Relaxed surfaces of CuGeAsSe (R3m)

Miller indices refer to the conventional cell with roughly a = 4.0 Å, c = 19.5 Å. A slab's termination, or an adsorbate's site, needn't be the most stable one. Unless it was free, the lattice is the bulk crystal's, which may come from another functional.

A (0001) slab with O added as an adsorbate (As6Cu6Ge6OSe6), relaxed in r2SCAN with the first 12 atoms held:
25
Lattice="0 6.8387 0 -5.9225 3.4194 0 0 0 24.6635" pbc="T T F"
As -1.974 1.14 5.791
As -3.948 4.559 5.791
As 0 4.559 5.791
Ge 0 0 6.839
Ge -1.974 3.419 6.839
Ge -3.948 6.839 6.839
Se 0 0 9.229
Se -1.974 3.419 9.229
Se -3.948 6.839 9.229
Cu -3.948 2.28 9.902
Cu 0 2.28 9.902
Cu -1.974 5.699 9.902
As -5.919 5.549 12.25
As -1.977 5.549 12.25
As -3.948 8.901 12.341
Ge -0.074 4.353 13.23
Ge -1.9 7.772 13.23
O -3.948 3.209 13.743
Ge -3.948 5.024 13.743
Se -0.004 4.292 15.629
Se -1.97 7.712 15.629
Cu -3.948 6.296 15.747
Cu -2.105 3.228 15.97
Cu -5.792 10.066 15.97
Se -3.948 4.284 16.874

A (0001) slab with O added as an adsorbate (As6Cu6Ge6OSe6), relaxed in r2SCAN with the first 12 atoms held:
25
Lattice="0 6.8387 0 -5.9225 3.4194 0 0 0 24.6635" pbc="T T F"
Cu 0 0 6.352
Se -1.974 1.14 6.424
Cu -1.974 3.419 6.352
Se -3.948 4.559 6.424
Se 0 4.559 6.424
Cu -3.948 6.839 6.352
Ge -1.974 1.14 8.862
Ge -3.948 4.559 8.862
Ge 0 4.559 8.862
As -3.948 2.28 9.902
As 0 2.28 9.902
As -1.974 5.699 9.902
Cu -4.003 2.311 12.276
Cu -5.908 5.68 12.258
Cu -1.95 5.696 12.258
Se -1.973 3.409 12.838
Se -3.939 6.843 12.838
Se -0.034 0.02 13.063
Ge -1.91 3.435 15.216
Ge -3.93 6.776 15.216
Ge -5.569 3.215 15.432
As -3.722 4.592 16.341
As -5.838 7.766 16.341
As -2.386 1.378 16.548
O -0.859 0.496 16.553

A (0001) slab with O2H added as an adsorbate (As6Cu6Ge6HO2Se6), relaxed in r2SCAN with the first 12 atoms held:
27
Lattice="0 6.8387 0 -5.9225 3.4194 0 0 0 24.6635" pbc="T T F"
As -1.974 1.14 5.791
As -3.948 4.559 5.791
As 0 4.559 5.791
Ge 0 0 6.839
Ge -1.974 3.419 6.839
Ge -3.948 6.839 6.839
Se 0 0 9.229
Se -1.974 3.419 9.229
Se -3.948 6.839 9.229
Cu -3.948 2.28 9.902
Cu 0 2.28 9.902
Cu -1.974 5.699 9.902
As -3.92 2.295 12.255
As -0.007 2.25 12.255
As -2.01 5.72 12.302
Ge -5.915 7.969 13.193
Ge -1.973 1.168 13.372
Ge -3.972 4.54 13.357
Se -5.82 7.908 15.529
Se -1.927 1.292 15.81
Se -3.993 4.476 15.769
Cu -3.807 6.78 15.824
Cu -0.101 6.72 16.175
Cu -1.887 3.593 16.47
O -1.816 4.63 18.074
O -0.829 5.707 18.092
H -1.29 6.329 18.669

A (0001) slab with O2H added as an adsorbate (As6Cu6Ge6HO2Se6), relaxed in r2SCAN with the first 12 atoms held:
27
Lattice="0 6.8387 0 -5.9225 3.4194 0 0 0 24.6635" pbc="T T F"
As -1.974 1.14 5.791
As -3.948 4.559 5.791
As 0 4.559 5.791
Ge 0 0 6.839
Ge -1.974 3.419 6.839
Ge -3.948 6.839 6.839
Se 0 0 9.229
Se -1.974 3.419 9.229
Se -3.948 6.839 9.229
Cu -3.948 2.28 9.902
Cu 0 2.28 9.902
Cu -1.974 5.699 9.902
As 0 2.296 12.279
As -1.966 5.7 12.265
As -3.957 9.119 12.265
Ge -3.947 4.557 13.292
Ge 0 4.576 13.343
Ge -1.976 7.977 13.291
Se -3.975 4.495 15.679
Se -1.947 7.915 15.677
Cu -1.957 3.376 15.847
Se 0 4.597 15.763
Cu -3.965 6.796 15.845
Cu 0 6.818 16.515
O -0.011 0.482 18.324
O -0.017 1.925 18.34
H -0.037 2.087 19.293
